Relaxed surfaces of InGaSnO5 (P2/m)

Miller indices refer to the conventional cell with roughly a = 11.1 Å, b = 3.3 Å, c = 12.0 Å, beta = 99.1°. A slab's termination, or an adsorbate's site, needn't be the most stable one. Unless it was free, the lattice is the bulk crystal's, which may come from another functional.

A (10-1) slab (8 Ga, 8 In, 40 O and 8 Sn atoms), relaxed in r2SCAN with the first 37 atoms held:
64
Lattice="3.2165 0 0 0 14.7712 0 0 0 32.5809" pbc="T T F"
In 0 5.219 11.422
O 1.608 10.998 11.846
Sn 0 0 11.871
O 1.608 3.773 11.896
In 0 9.552 12.32
O 1.608 0.961 12.839
O 1.608 8.457 13.087
O 0 13.318 13.237
Ga 1.608 2.712 13.419
O 0 5.987 13.385
In 1.608 12.13 13.827
O 0 3.029 14.339
Sn 1.608 6.866 14.317
O 0 10.704 14.264
O 0 7.73 15.367
O 1.608 5.212 15.606
Ga 0 9.547 15.736
O 1.608 12.969 15.807
Sn 0 4.053 16.19
O 1.608 9.908 16.572
Ga 0 13.329 16.643
O 1.608 2.893 16.774
O 0 0.375 17.012
O 0 5.076 18.04
Sn 1.608 1.239 18.063
O 0 12.172 18.116
In 1.608 10.747 18.552
O 0 2.118 18.994
Ga 1.608 5.393 18.961
O 0 9.559 19.143
O 1.608 14.42 19.293
O 1.608 7.144 19.54
In 0 13.325 20.059
O 1.608 4.332 20.483
Sn 0 8.105 20.508
O 1.608 11.878 20.534
In 0 2.886 20.958
O 1.608 4.809 7.138
Ga 0 5.135 7.83
O 0 7.027 8.335
Sn 1.608 7.793 9.438
O 0 4.059 9.46
O 0 11.859 9.489
In 1.608 2.697 9.985
O 0 8.801 10.221
Ga 1.608 12.097 10.257
O 0 1.471 10.403
O 1.608 6.321 10.727
O 1.608 13.894 10.937
O 1.608 9.049 21.465
O 1.608 1.797 21.655
O 0 6.693 21.969
Ga 1.608 10.805 22.026
O 0 14.121 22.021
In 1.608 5.407 22.403
O 0 4.112 22.892
O 0 11.085 22.943
Sn 1.608 0.268 22.974
O 0 1.163 23.969
O 1.608 13.406 24.269
Ga 0 2.98 24.521
Sn 0 12.108 24.755
O 1.608 3.413 25.178
O 1.608 11.204 25.539

A (112) slab (16 Ga, 16 In, 80 O and 16 Sn atoms), relaxed in r2SCAN:
128
Lattice="11.3748 0 0 0.0104 13.4788 0 0 0 23.95" pbc="T T F"
O 10.406 1.402 7.103
O 5.861 4.032 7.09
O 6.96 6.659 7.116
O 5.373 0.887 7.186
O 8.99 8.889 7.176
O 4.74 11.363 7.167
O 9.563 11.962 7.231
O 1.066 3.569 7.261
O 1.63 6.571 7.28
O 2.438 9.5 7.343
In 4.465 2.589 7.76
In 8.043 10.577 7.84
In 5.212 5.993 7.926
In 8.824 0.505 8.005
Sn 0.719 1.793 8.001
Ga 11.142 11.711 8.004
Ga 7.344 4.004 8.13
Ga 1.722 4.988 8.141
Sn 8.606 7.192 8.061
Sn 1.103 8.269 8.098
Sn 4.31 9.696 8.077
Ga 5.353 12.822 8.069
O 2.696 1.599 8.438
O 3.571 4.641 8.536
O 7.232 12.558 8.523
O 6.318 9.606 8.609
O 7.741 2.283 8.74
O 8.689 5.122 8.719
O 4.219 7.684 8.706
O 0.68 13.092 8.692
O 10.668 7.314 8.764
O 0.053 10.067 8.768
O 6.163 5.036 9.66
O 4.516 12.806 9.803
O 5.067 2.42 9.893
O 0.853 4.985 9.888
O 9.516 13.446 9.931
O 0.211 2.008 9.988
O 8.015 7.394 9.993
O 1.596 7.88 10.03
O 3.737 9.965 10.029
O 8.712 10.411 9.953
In 3.423 1.07 10.387
Ga 6.865 2.155 10.377
Ga 10.481 10.028 10.393
In 4.305 4.358 10.619
Sn 11.353 6.725 10.609
In 6.998 9.145 10.577
Sn 0.001 0.026 10.658
Sn 7.892 5.489 10.69
Sn 3.566 7.99 10.67
In 7.9 12.353 10.694
Ga 0.902 3.453 10.926
Ga 4.493 11.382 10.955
O 1.885 0.005 11.299
O 2.668 3.025 11.28
O 11.096 11.505 11.338
O 6.871 0.615 11.373
O 7.666 3.51 11.379
O 9.799 5.645 11.429
O 3.375 6.086 11.402
O 5.419 8.085 11.423
O 10.534 8.498 11.424
O 6.279 11.064 11.405
O 4.197 0.881 12.545
O 11.316 3.447 12.526
O 5.057 3.859 12.527
O 7.101 5.858 12.548
O 0.677 6.3 12.52
O 10.754 0.439 12.612
O 2.809 8.435 12.571
O 3.604 11.329 12.577
O 7.808 8.919 12.67
O 8.591 11.939 12.651
Ga 5.982 0.563 12.995
Ga 9.574 8.492 13.024
Sn 6.91 3.955 13.28
Sn 10.497 5.219 13.341
Sn 2.584 6.455 13.26
In 6.17 7.586 13.331
Sn 10.475 11.919 13.292
In 2.587 13.071 13.256
In 3.477 2.8 13.372
Ga 11.37 1.916 13.557
Ga 3.611 9.789 13.573
In 7.053 10.874 13.563
O 6.739 1.979 13.921
O 8.879 4.064 13.92
O 1.764 1.533 13.997
O 2.461 4.55 13.956
O 10.265 9.937 13.962
O 0.97 11.977 14.019
O 9.623 6.959 14.062
O 5.408 9.525 14.057
O 5.97 12.618 14.147
O 4.313 6.908 14.29
O 10.423 1.878 15.182
O 6.256 4.26 15.244
O 11.182 4.631 15.186
O 1.786 6.822 15.231
O 2.734 9.662 15.21
O 4.157 2.338 15.341
O 9.806 12.331 15.258
O 6.904 7.303 15.413
O 3.254 12.865 15.427
O 7.78 10.345 15.512
Ga 8.753 6.956 15.809
Ga 3.131 7.941 15.819
Ga 10.708 0.234 15.946
Sn 6.165 2.249 15.873
Sn 9.373 3.675 15.852
Sn 1.869 4.752 15.888
Sn 9.756 10.151 15.949
In 1.652 11.439 15.945
Ga 5.133 12.601 15.881
In 5.263 5.951 16.024
In 2.433 1.368 16.11
In 6.01 9.355 16.19
O 8.038 2.445 16.607
O 8.846 5.373 16.67
O 9.41 8.376 16.689
O 0.923 13.462 16.719
O 5.735 0.581 16.783
O 1.486 3.056 16.774
O 3.516 5.285 16.834
O 0.069 10.543 16.847
O 5.103 11.058 16.764
O 4.614 7.913 16.86

A (001) slab (4 Ga, 4 In, 20 O and 4 Sn atoms), relaxed in r2SCAN with the first 13 atoms held:
32
Lattice="3.2165 0 0 0 10.9106 0 0 0 26.7765" pbc="T T F"
Ga 0 4.659 11.424
O 0 6.532 11.441
O 1.608 0.18 11.846
O 1.608 4.217 12.22
In 1.608 7.748 12.302
O 0 8.941 12.882
Sn 0 0 13.198
O 0 1.969 13.515
In 1.608 3.162 14.094
O 1.608 6.693 14.176
O 1.608 10.731 14.551
O 0 4.379 14.956
Ga 0 6.252 14.973
O 0 4.106 7.071
Sn 1.608 4.442 8.194
O 1.608 6.444 8.469
O 0 10.824 9.301
In 0 7.435 9.407
O 0 4.213 9.637
Ga 1.608 10.542 10.059
O 1.608 8.578 10.185
Ga 1.608 0.478 16.302
O 1.608 2.4 16.291
O 0 6.32 16.771
O 0 0.078 17.116
In 0 3.714 17.074
O 1.608 8.601 17.473
O 1.608 4.566 18.124
Sn 1.608 6.658 18.12
Sn 0 9.434 18.654
O 0 7.225 19.255
O 1.608 10.132 19.6

A (10-2) slab (8 Ga, 8 In, 40 O and 8 Sn atoms), relaxed in r2SCAN with the first 28 atoms held:
64
Lattice="3.2165 0 0 0 23.112 0 0 0 26.703" pbc="T T F"
O 0 5.864 11.203
O 0 9.035 11.291
O 0 11.842 11.315
Sn 1.608 21.947 11.277
In 1.608 10.52 11.419
O 1.608 14.23 11.848
O 1.608 20.012 11.824
O 1.608 17.191 12.025
In 0 18.71 12.125
Ga 0 7.411 12.224
O 0 22.414 12.469
O 0 2.403 12.69
Ga 1.608 15.638 13.04
O 1.608 7.433 13.134
O 1.608 10.558 13.569
Ga 1.608 2.353 13.663
O 0 15.588 14.013
O 0 18.689 14.234
Ga 0 10.58 14.479
In 0 22.393 14.578
O 1.608 0.8 14.678
O 1.608 3.761 14.855
O 1.608 21.091 14.879
In 1.608 7.471 15.284
O 0 6.149 15.388
O 0 8.956 15.412
Sn 1.608 19.155 15.426
O 0 12.127 15.5
O 0 11.693 7.291
Ga 1.608 11.759 8.068
O 1.608 19.9 8.071
O 0 4.829 8.75
Ga 0 20.013 8.843
O 1.608 7.391 9.066
In 0 8.716 9.124
O 1.608 10.138 9.158
O 1.608 13.173 9.355
O 0 15.583 9.749
Sn 1.608 5.44 9.754
In 1.608 16.915 9.834
O 0 18.325 9.885
O 0 21.541 10.005
O 1.608 3.395 10.505
Sn 0 13.685 10.536
O 1.608 0.867 10.577
Sn 0 2.189 10.681
Sn 0 15.801 16.022
O 1.608 17.124 16.126
Sn 0 4.306 16.167
O 1.608 14.596 16.198
O 0 19.561 16.698
O 0 22.778 16.818
In 1.608 1.076 16.869
Sn 1.608 12.551 16.949
O 0 2.408 16.954
O 1.608 4.818 17.348
O 1.608 7.853 17.545
In 0 9.275 17.579
O 1.608 10.6 17.637
Ga 0 21.089 17.86
O 0 13.162 17.953
Ga 1.608 6.232 18.635
O 1.608 21.203 18.632
O 0 6.298 19.412

A (210) slab (16 Ga, 16 In, 80 O and 16 Sn atoms), relaxed in r2SCAN:
128
Lattice="11.8446 0 0 1.7369 12.5462 0 0 0 25.347" pbc="T T F"
O 5.095 1.71 7.045
O 6.648 4.563 7.301
O 3.595 8.393 7.277
O 1.554 10.66 7.331
O 9.549 5.219 7.499
O 7.091 7.437 7.656
O 1.469 0.934 7.877
In 4.931 3.726 7.862
Ga 5.075 7.586 7.945
O 2.836 3.647 8.096
In 13.287 12.526 8.197
O 9.51 9.695 8.256
Sn 2.167 9.197 8.42
O 11.079 12.353 8.45
Sn 5.229 0.447 8.458
Ga 10.443 4.075 8.545
Sn 7.867 5.511 8.49
O 4.373 5.992 8.582
Sn 7.71 9.089 8.674
O 10.718 2.271 8.791
In 2.174 5.46 8.868
Ga 2.31 2.044 8.962
O 5.679 9.014 9.036
In 8.678 1.611 9.217
O 7.257 11.18 9.195
O 11.926 4.987 9.255
Ga 10.648 10.724 9.274
O 1.762 7.454 9.376
O 6.647 1.274 9.621
O 8.63 3.776 9.612
O 3.899 1.224 9.741
O 5.247 3.722 9.947
O 12.252 10.015 9.866
O 3.141 10.055 10.024
O 6.949 6.304 10.167
O 9.57 6.501 10.226
O 11.751 0.026 10.283
O 1.582 2.67 10.571
Ga 4.752 9.346 10.574
In 4.984 5.678 10.651
O 7.992 9.005 10.668
Ga 11.093 5.651 10.788
In 11.463 1.97 10.94
O 2.783 5.292 10.93
O 9.709 11.347 10.926
Sn 5.335 2.089 11.068
O 9.239 1.508 11.285
Sn 1.65 10.853 11.294
Sn 7.703 10.927 11.293
O 4.341 7.722 11.363
In 2.162 7.305 11.535
Sn 8.221 7.128 11.581
O 10.785 3.978 11.658
O 5.663 10.536 11.657
In 8.619 3.558 11.819
Ga 2.436 3.677 11.838
O 5.544 0.258 12.031
O 12.025 6.67 11.989
Ga 10.613 12.43 12.149
O 3.984 2.844 12.422
O 6.663 2.939 12.357
O 1.75 9.162 12.354
O 8.343 5.44 12.641
O 5.238 5.457 12.706
O 3.102 11.707 12.652
O 12.217 11.736 12.695
O 9.597 8.053 12.925
O 11.831 1.735 12.993
O 6.919 7.958 12.99
Ga 4.706 11.013 13.198
O 8.037 10.639 13.316
O 1.556 4.227 13.358
Ga 11.146 7.22 13.509
In 4.963 7.339 13.528
O 7.918 0.361 13.69
O 2.797 6.919 13.689
In 11.42 3.592 13.812
Sn 5.361 3.769 13.766
O 9.24 3.174 13.984
Sn 0.087 0.044 14.053
O 4.342 9.388 14.062
Sn 7.615 12.517 14.054
Sn 8.247 8.808 14.279
O 10.799 5.605 14.417
In 2.119 8.927 14.407
O 5.609 12.096 14.421
Ga 2.489 5.246 14.559
O 5.59 1.892 14.679
In 8.598 5.219 14.696
Ga 8.83 1.551 14.773
O 11.999 8.227 14.776
O 4.011 4.396 15.121
O 1.83 10.871 15.063
O 6.633 4.593 15.18
O 10.441 0.842 15.323
O 8.334 7.175 15.4
O 1.33 0.882 15.481
O 9.682 9.673 15.606
O 4.952 7.121 15.735
O 6.935 9.623 15.726
O 11.82 3.443 15.971
Ga 2.934 0.173 16.073
O 1.656 5.91 16.092
In 4.904 9.286 16.13
O 8.061 12.263 16.152
O 7.903 1.883 16.311
Ga 11.272 8.853 16.385
In 11.408 5.437 16.479
O 2.863 8.626 16.556
Sn 5.872 1.807 16.673
O 9.208 4.905 16.764
Ga 3.138 6.822 16.802
Sn 11.415 1.7 16.927
Sn 5.714 5.386 16.857
Sn 8.352 10.45 16.889
O 4.239 11.09 16.897
O 4.071 1.202 17.091
In 2.032 10.917 17.15
O 10.746 7.25 17.251
Ga 8.506 3.311 17.402
In 8.651 7.17 17.485
O 12.113 9.963 17.47
O 6.491 3.46 17.691
O 4.032 5.678 17.848
O 0.183 0.237 18.016
O 6.934 6.334 18.046
O 9.986 2.504 18.07
O 8.487 9.187 18.302

A (100) slab (8 Ga, 8 In, 40 O and 8 Sn atoms), relaxed in r2SCAN with the first 24 atoms held:
64
Lattice="6.433 0 0 0 11.8446 0 0 0 25.1114" pbc="T T F"
O 0 0.001 11.159
O 3.216 0.001 11.159
O 1.608 9.245 11.898
O 4.825 9.245 11.898
O 0 4.005 12.409
O 3.216 4.005 12.409
In 1.608 11.463 12.429
In 4.825 11.463 12.429
Sn 1.608 5.363 12.498
Sn 4.825 5.363 12.498
O 0 6.643 12.494
O 3.216 6.643 12.494
O 1.608 1.637 13.172
O 4.825 1.637 13.172
In 0 8.601 13.278
In 3.216 8.601 13.278
Ga 0 2.493 13.481
Ga 3.216 2.493 13.481
O 0 10.806 13.767
O 3.216 10.806 13.767
O 1.608 5.171 14.499
O 4.825 5.171 14.499
O 1.608 8.41 14.601
O 4.825 8.41 14.601
O 1.527 6.482 7.945
O 4.877 6.498 8.021
O 3.212 4.115 8.265
O 1.504 1.291 8.528
O 4.984 1.347 8.655
O 0.024 3.802 8.915
Sn 3.182 6.097 8.941
Ga 1.774 3.185 9.076
Sn 0.009 6.009 9.119
O 1.644 10.62 9.124
O 4.788 10.626 9.105
Sn 0.01 0.014 9.166
Sn 3.243 0.436 9.283
Ga 4.645 3.34 9.291
O 3.211 8.108 9.702
O 6.425 8.109 9.756
Ga 1.61 8.962 10.044
Ga 4.811 8.968 10.035
O 3.179 2.424 10.113
O 4.767 5.237 10.362
O 1.645 5.464 10.392
O 3.217 2.739 15.267
O 0 2.558 15.4
Ga 0 11.098 15.603
Ga 3.216 11.175 15.685
In 0 4.883 15.917
In 3.217 4.914 15.919
O 1.569 0.075 15.982
O 4.864 0.075 15.982
Sn 1.608 8.21 16.537
Sn 4.825 8.21 16.537
In 1.711 2.186 16.695
In 4.722 2.186 16.696
O 0 9.561 16.736
O 3.216 9.568 16.726
O 0 6.98 16.829
O 3.216 6.983 16.835
O 1.592 4.239 17.115
O 4.841 4.24 17.116
O 3.216 1.417 17.815

A (312) slab (20 Ga, 20 In, 100 O and 20 Sn atoms), relaxed in r2SCAN:
160
Lattice="13.4788 0 0 -3.0791 14.2363 0 0 0 25.9537" pbc="T T F"
O 0.829 1.14 7.289
O 3.725 0.194 7.567
O 7.008 0.032 7.712
O 4.857 3.26 7.707
In 5.375 1.34 7.754
O 6.739 13.316 8.019
O 5.038 6.646 8.121
In 8.995 0.887 8.227
Sn 12.677 1.511 8.208
O 10.803 2.175 8.337
O 7.99 2.736 8.271
O 8.047 5.956 8.345
Ga 2.292 0.788 8.436
Ga 8.767 4.318 8.539
O 10.531 4.975 8.572
O 8.803 8.579 8.809
Sn 3.295 6.966 8.882
Sn 9.934 6.965 8.925
O 1.482 7.58 8.931
O 8.784 11.388 8.97
O 11.657 7.815 9.146
Ga 6.426 6.242 9.242
O -1.48 10.891 9.159
Ga 3.838 13.274 9.239
In 10.549 12.327 9.329
O 1.658 10.39 9.384
O 9.487 14.191 9.356
O -0.425 3.045 9.493
O 2.385 2.289 9.61
In 4.205 3.534 9.618
In 0.39 11.917 9.626
Sn 7.103 12.134 9.567
O -1.092 13.579 9.623
O 3.094 5.261 9.885
O 2.16 13.226 9.944
O 5.424 1.761 10.041
Sn 11.134 3.527 10.053
Ga -1.797 9.347 10.115
O 8.064 0.681 10.178
O 5.047 12.28 10.186
O 6.174 4.647 10.251
O 3.66 8.365 10.304
In 7.299 2.662 10.439
O 9.089 3.958 10.509
O 6.539 7.67 10.48
Sn 1.56 8.846 10.6
Ga 1.001 2.724 10.709
Sn 8.3 8.83 10.703
O 9.32 6.905 10.845
O 7.086 10.489 10.926
Ga 5.109 0.319 11.198
O 10.118 9.75 11.21
O 7.298 13.367 11.165
O -0.382 9.277 11.316
In 12.172 0.189 11.417
O 11.155 2.047 11.388
O 11.467 4.901 11.525
Ga 5.028 8.085 11.463
O 10.388 12.68 11.479
O 0.049 12.091 11.712
O 0.608 1.264 11.808
O 0.888 4.197 11.794
Sn 5.404 13.713 11.793
In 2.63 5.45 11.919
In -1.174 13.714 11.938
O 3.975 3.708 12.024
O 1.617 7.267 11.955
O 3.62 0.768 12.147
Sn 9.501 5.393 12.143
O 6.529 0.026 12.364
O 4.603 6.514 12.391
O 1.941 10.063 12.361
O 6.881 2.913 12.457
In 5.888 4.759 12.459
Ga 10.107 11.122 12.464
O 4.969 9.525 12.632
Ga -0.635 4.564 12.773
O 7.642 5.864 12.849
O 7.874 8.834 12.768
Sn -0.009 10.54 12.977
Sn 6.731 10.54 12.977
O 8.898 0.979 13.105
Ga 3.696 2.279 13.181
O 5.587 12.246 13.186
O 8.493 11.555 13.322
In 10.652 2.084 13.495
O 9.659 3.931 13.497
Ga 3.355 9.958 13.49
O 11.937 0.329 13.563
O 10.011 6.818 13.59
O -1.958 11.017 13.592
Sn 7.039 1.451 13.81
O -0.559 6.075 13.807
O 12.565 3.136 13.93
In 0.432 1.394 14.035
In 1.157 7.366 14.016
O -1.635 13.813 13.999
O 2.454 5.58 14.146
O 2.174 2.646 14.159
Sn 8.057 7.367 14.16
O -0.067 8.989 14.241
O 5.073 1.942 14.429
In 4.368 6.654 14.537
O 3.073 8.4 14.474
Ga 8.434 12.995 14.491
O 5.385 4.796 14.566
O 0.364 11.803 14.638
O 3.344 11.33 14.743
Ga 11.431 6.525 14.756
O 6.163 7.713 14.789
O 6.375 10.591 15.028
O 4.141 14.175 15.109
Ga 2.06 4.12 15.245
Sn 5.161 12.25 15.251
O 7.451 2.885 15.445
Sn -1.577 12.234 15.354
In 9.241 4.182 15.515
O 6.922 13.411 15.473
O 9.801 12.715 15.65
O 10.366 2.196 15.702
O 8.476 6.163 15.775
O 8.414 8.8 15.767
Ga 1.78 11.733 15.839
Sn 5.406 3.316 15.901
O 11.116 5.083 15.913
O 11.301 7.854 16.01
O -0.033 1.582 16.069
In 12.335 3.309 16.336
O 0.676 4.555 16.343
O 1.075 7.501 16.33
In -0.408 9.163 16.328
Sn 6.358 8.946 16.387
O 3.486 3.798 16.461
O 3.974 6.889 16.598
In 2.913 8.753 16.625
O -1.676 10.69 16.57
Ga 10.114 0.602 16.711
Ga 9.623 7.806 16.715
O 1.463 10.189 16.795
O 1.804 13.265 16.808
O 4.677 9.692 16.984
O -1.499 13.501 17.023
Sn 3.528 14.115 17.029
O 4.659 12.501 17.145
Sn 10.166 14.114 17.071
O 6.009 1.868 17.381
Ga 7.774 2.525 17.415
Ga 0.77 6.056 17.518
O 8.493 0.888 17.609
O 5.737 4.669 17.617
O 8.55 4.107 17.683
Sn 3.863 5.332 17.746
In 7.545 5.957 17.727
O 11.502 0.198 17.833
O 6.722 7.764 17.934
O 11.684 3.583 18.247
In 11.165 5.504 18.2
O 9.533 6.812 18.242
O -0.663 6.65 18.386
O 2.233 5.704 18.665

A (310) slab (20 Ga, 20 In, 100 O and 20 Sn atoms), relaxed in r2SCAN:
160
Lattice="11.8446 0 0 1.7369 14.4615 0 0 0 29.176" pbc="T T F"
O 8.629 5.492 7.347
Ga 10.091 4.837 8.301
O 1.673 13.704 8.257
O 3.228 11.305 8.606
O 10.406 3.043 8.7
O 11.437 5.91 8.766
In 11.049 1.005 8.858
Sn 7.652 6.216 8.893
O 9.027 0.711 9.196
O 6.649 7.832 9.453
O 7.687 10.33 9.466
Ga 4.604 10.725 9.544
O 5.855 5.283 9.64
O 9.249 7.549 9.598
In 8.431 2.599 9.706
Sn 1.96 12.404 9.707
O 9.773 12.389 9.699
O 8.676 4.777 9.844
O 6.416 2.498 9.863
Sn 7.849 12.187 10.062
Ga 10.916 6.897 10.187
In 4.85 7.022 10.21
O 7.414 14.138 10.199
O 5.645 11.998 10.275
O 2.784 6.814 10.359
O 4.266 9.17 10.395
Ga 10.538 13.81 10.43
O 1.629 4.064 10.684
Sn 8.105 8.815 10.744
O 11.769 1.455 10.757
In 2.065 8.713 10.809
O 1.725 10.782 10.945
O 12.323 13.398 10.888
In 11.607 3.489 11.144
Sn 5.617 3.715 11.108
O 11.847 8.273 11.078
O 3.161 13.408 11.054
Ga 2.426 5.371 11.541
O 10.84 5.559 11.539
O 9.309 2.997 11.637
Ga 4.783 12.784 11.708
O 8.027 0.346 11.888
O 9.516 9.853 11.948
In 8.76 5.124 11.952
Sn 5.953 0.05 12.133
O 4.139 4.692 12.099
O 8.334 7.216 12.074
O 6.896 9.779 12.117
O 8.011 12.438 12.074
Sn 11.839 0.007 12.171
O 5.157 7.225 12.236
O 6.765 4.682 12.433
O 5.611 2.071 12.532
Ga 11.052 9.078 12.604
In 4.94 9.269 12.559
O 5.635 14.153 12.588
O 4.285 11.372 12.829
Ga 8.897 1.661 12.857
O 2.705 8.916 12.855
O 1.692 6.233 13.05
In 2.081 10.983 13.104
O 11.761 3.6 13.248
Sn 8.202 10.86 13.281
O 10.511 1.019 13.423
O 1.35 1.073 13.364
O 1.691 12.967 13.505
In 11.556 5.636 13.609
Sn 5.396 5.727 13.567
O 11.916 10.402 13.604
O 10.87 7.709 13.873
Ga 2.958 0.436 13.997
O 9.317 5.251 14.025
Ga 2.482 7.524 14.114
O 6.295 0.148 14.234
In 8.649 7.348 14.159
O 7.999 2.492 14.274
O 9.573 12.028 14.415
O 6.907 11.89 14.513
Sn 5.922 2.146 14.588
Sn 11.845 2.146 14.588
O 5.061 9.375 14.617
O 8.521 9.379 14.559
O 6.675 6.864 14.663
O 4.009 6.726 14.761
O 3.845 1.8 14.902
O 5.55 4.145 14.942
In 4.933 11.406 15.017
Ga 11.099 11.23 15.062
Ga 8.887 3.857 15.179
O 4.264 13.503 15.151
O 2.712 11.045 15.303
O 1.666 8.351 15.572
Sn 8.186 13.027 15.609
In 2.026 13.118 15.567
O 11.891 5.787 15.671
O 10.495 3.22 15.812
O 1.333 3.273 15.753
O 0.083 0.693 15.928
Sn 5.38 7.894 15.895
In 11.5 7.771 16.072
O 11.889 12.521 16.126
Ga 2.947 2.631 16.319
O 9.297 7.382 16.347
O 10.876 9.838 16.321
O 6.233 2.222 16.644
O 7.946 4.601 16.588
In 8.642 9.485 16.617
Ga 2.53 9.676 16.572
O 6.816 14.072 16.743
O 8.425 11.529 16.94
Sn 5.891 4.243 17.043
Sn 11.85 4.285 17.005
O 5.57 6.315 17.102
O 6.686 8.975 17.059
O 5.247 11.538 17.102
O 9.443 14.062 17.077
O 4.066 8.901 17.228
In 4.821 13.63 17.224
O 3.818 3.947 17.288
O 2.535 1.295 17.539
Ga 8.799 5.97 17.468
O 2.742 13.195 17.637
Ga 11.155 13.383 17.635
In 0.238 0.803 18.032
Sn 6.228 0.578 18.068
O 10.42 5.346 18.122
O 1.735 10.481 18.098
O 11.856 7.972 18.231
O 1.258 5.356 18.288
O 11.92 2.837 18.419
Sn 5.477 9.939 18.432
In 11.516 10.041 18.367
O 10.215 0.229 18.492
Ga 3.043 4.944 18.746
O 9.315 9.584 18.781
O 10.797 11.94 18.817
O 7.937 6.756 18.901
O 6.168 4.616 18.977
In 8.731 11.732 18.966
Ga 2.666 11.857 18.989
Sn 5.732 6.567 19.114
O 5.428 1.795 19.313
O 4.906 13.977 19.332
In 3.414 1.693 19.47
Sn 11.621 6.35 19.469
O 3.808 6.365 19.477
O 7.726 13.471 19.536
Ga 8.977 8.028 19.632
O 4.332 11.205 19.578
O 5.895 8.424 19.71
O 6.933 10.922 19.723
O 2.818 3.582 19.98
In 0.795 3.288 20.318
Sn 5.93 12.538 20.283
O 2.145 12.844 20.41
O 1.438 1.249 20.477
O 10.354 7.449 20.57
O 11.909 5.05 20.919
Ga 3.49 13.917 20.875
O 4.953 13.262 21.829

A (11-4) slab (20 Ga, 20 In, 100 O and 20 Sn atoms), relaxed in r2SCAN:
160
Lattice="11.3748 0 0 -5.4468 16.6181 0 0 0 27.3324" pbc="T T F"
O 2.347 14.581 7.647
O -0.435 15.515 7.669
O 1.399 12.158 7.826
O 0.612 9.148 7.906
Ga 0.486 13.974 7.864
O -2.204 10.174 8.074
O -1.039 12.79 8.244
Sn -0.187 10.878 8.257
In 2.86 16.335 8.553
O 0.935 5.902 8.655
Ga -0.845 5.676 8.773
O 8.516 1.763 8.894
O -1.892 7.09 8.853
O 10.56 0.141 9.138
O 0.914 2.836 9.224
In 2.744 13.089 9.189
Ga -0.836 16.355 9.208
In 1.38 7.89 9.347
Sn 10.489 2.142 9.43
O 9.766 4.154 9.379
Sn -3.369 10.535 9.538
O 3.855 1.313 9.629
O 6.479 0.078 9.747
O 0.858 13.82 10.019
O 6.065 13.928 10.008
In 1.636 4.51 10.234
O 3.364 14.954 10.166
O 2.339 9.541 10.299
O 6.171 10.929 10.303
O -0.411 11.116 10.26
Sn -1.048 13.089 10.298
O -1.701 15.054 10.347
O -2.953 12.281 10.369
Ga 5.173 15.413 10.404
In 7.046 1.94 10.499
Ga -1.872 7.715 10.541
O 4.922 8.265 10.494
O 3.664 12.008 10.685
Sn 4.246 10.051 10.752
O 2.331 6.569 10.926
O -0.093 8.112 10.937
O -2.855 9.249 10.994
O 4.819 5.283 11.163
Ga 3.604 1.873 11.311
O 7.628 3.75 11.257
O 10.137 2.366 11.446
O 0.002 5.107 11.443
Sn 6.747 12.76 11.425
In 1.61 15.309 11.395
Sn 9.502 4.39 11.483
Ga 4.158 6.894 11.452
O 8.839 6.374 11.618
In 0.71 10.002 11.658
O 2.616 3.412 11.775
O 5.377 2.26 11.87
O 7.883 0.687 12.128
O 5.22 16.13 12.149
O -1.194 13.32 12.306
Sn -1.923 15.246 12.404
O 2.815 0.598 12.462
In 5.985 4.293 12.479
In 0.798 6.757 12.53
O -3.844 14.385 12.489
O -0.028 15.939 12.483
Ga 9.645 0.989 12.612
O 1.44 11.704 12.6
Ga -2.743 9.958 12.744
O 4.027 10.398 12.761
Sn 3.315 12.362 12.794
O 5.226 13.131 12.775
O 2.633 14.277 12.9
O 7.559 11.479 12.979
O -0.976 10.257 13.127
O 1.511 8.738 13.25
O 4.115 7.519 13.291
In 6.143 0.966 13.528
Ga 2.667 4.105 13.5
O 9.311 4.55 13.536
O 6.769 5.899 13.606
Sn 8.646 6.576 13.666
O -0.852 7.254 13.727
Sn 5.923 14.885 13.666
O 7.981 8.603 13.796
Ga 3.25 9.048 13.832
In -0.225 12.187 13.805
O 1.802 5.634 14.041
O 4.407 4.415 14.082
O 6.894 2.896 14.206
O 9.734 1.674 14.354
O -2.162 15.494 14.433
Sn 2.603 0.79 14.538
O 0.691 0.022 14.557
O 1.891 2.755 14.571
Ga 8.661 3.195 14.588
O 4.478 1.448 14.732
Ga -3.728 12.164 14.72
In 5.119 6.396 14.802
O 0.499 13.832 14.85
O 4.315 15.386 14.844
In -0.068 8.86 14.853
O 3.103 12.555 14.871
Sn 2.393 14.525 14.929
O 1.665 16.451 15.026
O -1.966 12.466 15.204
O 6.626 13.641 15.183
O 0.541 10.893 15.463
O 3.301 9.741 15.557
In 5.208 3.151 15.674
O 8.453 6.779 15.714
Sn 7.791 8.763 15.85
Sn 10.545 0.392 15.907
Ga 1.759 6.259 15.88
O 5.915 8.046 15.89
O 7.155 10.787 15.886
In -1.139 14.462 15.937
Ga 2.314 11.28 16.021
O -1.71 9.403 16.075
O 1.099 7.869 16.169
O 8.772 3.903 16.339
O 6.01 5.041 16.395
O 3.587 6.584 16.406
O 2.253 1.144 16.648
Sn 1.671 3.102 16.58
O 0.996 4.888 16.839
Ga 7.789 5.438 16.792
In -1.129 11.212 16.834
Ga -4.703 14.358 16.929
Sn 6.965 0.064 17.035
O 8.871 0.872 16.963
O -0.253 2.224 17.03
O 3.578 3.612 17.034
O 2.172 14.717 16.985
O 6.329 2.036 17.072
In 4.281 8.643 17.098
O -2.893 14.817 17.167
O 5.78 15.843 17.325
O -0.387 15.951 17.314
O -0.562 13.075 17.586
O 2.062 11.84 17.703
Sn 9.286 2.618 17.794
Sn 6.803 11.011 17.902
In 4.538 5.263 17.985
O 7.526 8.999 17.953
In 3.173 0.064 18.144
O 5.003 10.317 18.108
Ga 1.306 13.416 18.124
O 6.733 13.012 18.194
O -2.598 11.39 18.438
O 7.81 6.063 18.479
Ga 6.762 7.477 18.559
O 4.982 7.251 18.677
In -2.389 13.436 18.779
O 6.956 0.363 19.089
Sn 6.105 2.274 19.075
O 8.122 2.979 19.259
O 5.305 4.005 19.426
O 4.519 0.994 19.506
Ga -0.015 15.797 19.469
O 0.906 14.256 19.663
O -1.876 15.19 19.686
